Relaxed point defects in ScH2Br (P-6m2)

Each is one defect in a periodic cell, named by the atoms that it adds and removes. Nearby atoms may have rearranged, and its site needn't be the most stable one. Unless it was free, the lattice is the bulk crystal's, which may come from another functional.

One Sc vacancy (Br28H56Sc27), relaxed in r2SCAN:
111
Lattice="-7.0022 -6.0641 0 -1.7505 9.0961 0 -7.0022 18.1922 -20.5176" pbc="T T T"
Sc -12.309 15.318 -20.513
Sc -10.361 18.157 -20.506
Sc -13.945 18.325 -20.513
H -8.761 19.29 -20.509
Sc -12.127 21.128 -20.5
H -10.475 16.08 -20.442
H -10.516 22.329 -20.443
H -11.003 13.842 -19.556
H -13.969 14.542 -19.521
H -8.893 17.074 -19.498
H -12.251 17.157 -19.531
H -13.72 20.149 -19.493
H -10.502 20.228 -19.534
H -8.728 23.303 -19.53
H -7.362 18.438 -19.359
H -13.662 12.253 -19.1
H -8.875 15.075 -18.477
H -12.253 15.218 -18.409
H -10.51 18.144 -18.413
H -13.943 18.203 -18.405
H -12.169 21.164 -18.392
H -8.759 21.273 -18.422
H -7.025 16.208 -17.885
H -12.296 13.078 -17.838
H -8.723 19.171 -17.82
H -10.551 16.122 -17.686
H -14.016 16.211 -17.713
H -12.186 19.162 -17.689
H -10.508 22.218 -17.702
Sc -10.559 14.087 -17.583
Sc -7.014 20.314 -17.575
Sc -12.127 11.024 -17.526
Sc -8.87 17.109 -17.531
Sc -12.249 17.159 -17.504
Sc -10.475 20.214 -17.519
Sc -8.775 23.253 -17.535
Br -7 18.172 -15.818
Br -12.266 15.117 -15.661
Br -8.762 15.14 -15.675
Br -8.741 21.21 -15.658
Br -12.266 9.08 -15.641
Br -10.502 12.118 -15.644
Br -10.495 18.18 -15.633
Br -10.491 8.082 -12.121
Br -12.242 11.115 -12.122
Br -8.74 11.115 -12.121
Br -5.239 11.114 -12.122
Br -10.491 14.147 -12.121
Br -6.99 14.147 -12.121
Br -8.739 17.179 -12.122
H -10.491 4.04 -10.257
Sc -10.491 6.061 -10.254
H -8.74 7.072 -10.257
Sc -8.74 9.094 -10.255
Sc -5.239 9.093 -10.255
H -10.491 10.104 -10.257
H -6.989 10.104 -10.257
Sc -10.491 12.126 -10.255
Sc -6.99 12.126 -10.255
H -8.74 13.136 -10.257
H -5.239 13.136 -10.257
Sc -8.74 15.158 -10.255
Sc -5.239 15.158 -10.255
H -6.99 16.168 -10.257
Br -8.74 5.051 -8.393
Br -10.491 8.083 -8.392
Br -6.99 8.083 -8.392
Br -3.488 8.083 -8.393
Br -8.74 11.115 -8.393
Br -5.239 11.115 -8.392
Br -6.99 14.147 -8.392
Br -8.717 3.056 -4.872
Br -6.975 0.03 -4.84
Br -5.232 3.058 -4.834
Br -6.973 6.077 -4.836
Br -3.472 6.092 -4.829
Br -5.216 9.118 -4.844
Br -3.47 12.146 -4.845
Sc -3.473 2.047 -2.983
Sc -8.723 5.053 -2.951
Sc -1.724 5.072 -2.986
Sc -6.969 8.107 -2.991
Sc -3.449 8.127 -2.96
Sc -6.993 2.055 -2.948
Sc -5.237 5.068 -2.95
H -6.972 -1.999 -2.759
H -5.219 1.036 -2.75
H -3.469 4.06 -2.751
H -8.729 1.023 -2.708
H -6.967 4.067 -2.684
H -5.22 7.104 -2.74
H -3.475 10.137 -2.721
H -6.957 0.013 -2.07
H -3.476 0.047 -2.069
H -8.725 3.059 -2.14
H -5.162 3.054 -2.073
H -1.734 3.063 -2.078
H -3.502 6.03 -2.057
H -6.959 6.134 -2.077
H -6.927 -3.798 -0.958
H -5.175 -1.012 -0.962
H -6.731 1.994 -0.958
H -3.475 2.093 -0.955
H -5.458 4.938 -0.954
H -1.749 5.067 -0.973
H -3.645 8 -0.978
H -6.997 -1.871 -0.067
H -5.123 0.961 -0.004
Sc -1.664 3.07 -0.005
Sc -3.318 6.188 -0.007
H -1.651 7.097 -0.045
